Relaxed structures: R3m GeTe(11-20) on P63mc BeO(11-20)

3 cells of GeTe(11-20) on 4 of BeO(11-20), with [1-10-1] along [0001]; the film is strained by +4.9% and −0.4% in the plane and −0.7% along its normal. The learned potential PET-MAD placed the film on the substrate, for up to three pairs of terminations. DFT then relaxed up to 6 Å on each side of the interface, with the rest of the substrate held and the rest of the film rigid, and the same atoms of each slab alone.

The strained slab of R3m GeTe(11-20) alone (33 Ge and 33 Te atoms), relaxed in r2SCAN+rVV10:
66
Lattice="4.3662 0 0 0 18.6278 0 0 0 34.56" pbc="T T F"
Te 2.094 2.15 6.897
Te 2.093 8.361 6.895
Te 2.094 14.57 6.896
Ge 2.071 4.816 7.104
Ge 2.07 11.028 7.105
Ge 2.071 17.237 7.103
Ge 0.034 1.91 8.756
Ge 0.034 8.12 8.755
Ge 0.034 14.329 8.755
Te 4.223 5.199 8.889
Te 4.222 11.409 8.89
Te 4.222 17.618 8.889
Te 2.124 2.13 11.059
Te 2.125 8.34 11.061
Te 2.124 14.548 11.06
Ge 2.325 4.85 11.174
Ge 2.325 11.059 11.174
Ge 2.325 17.267 11.174
Ge 0.271 1.914 13.13
Te 4.318 5.172 13.133
Ge 0.271 8.123 13.13
Te 4.318 11.381 13.133
Ge 0.271 14.333 13.13
Te 4.318 17.591 13.133
Te 2.135 2.067 15.208
Ge 2.454 5.019 15.205
Te 2.135 8.277 15.208
Ge 2.454 11.228 15.205
Te 2.135 14.486 15.208
Ge 2.454 17.437 15.205
Ge 0.271 1.914 17.279
Te 4.318 5.172 17.282
Ge 0.271 8.123 17.279
Te 4.318 11.381 17.282
Ge 0.271 14.333 17.279
Te 4.318 17.591 17.282
Te 2.135 2.067 19.357
Ge 2.454 5.019 19.354
Te 2.135 8.277 19.357
Ge 2.454 11.228 19.354
Te 2.135 14.486 19.357
Ge 2.454 17.437 19.354
Ge 0.271 1.914 21.429
Te 4.318 5.172 21.431
Ge 0.271 8.123 21.429
Te 4.318 11.381 21.431
Ge 0.271 14.333 21.429
Te 4.318 17.591 21.431
Ge 2.336 4.865 23.398
Ge 2.336 11.074 23.398
Ge 2.336 17.283 23.398
Te 2.137 2.133 23.489
Te 2.137 8.342 23.489
Te 2.137 14.551 23.489
Te 4.245 5.221 25.694
Te 4.245 11.43 25.694
Te 4.245 17.64 25.694
Ge 0.043 1.937 25.85
Ge 0.043 8.146 25.85
Ge 0.043 14.355 25.85
Ge 2.1 4.869 27.491
Ge 2.1 11.078 27.491
Ge 2.1 17.287 27.491
Te 2.107 2.16 27.708
Te 2.107 8.369 27.708
Te 2.107 14.579 27.708
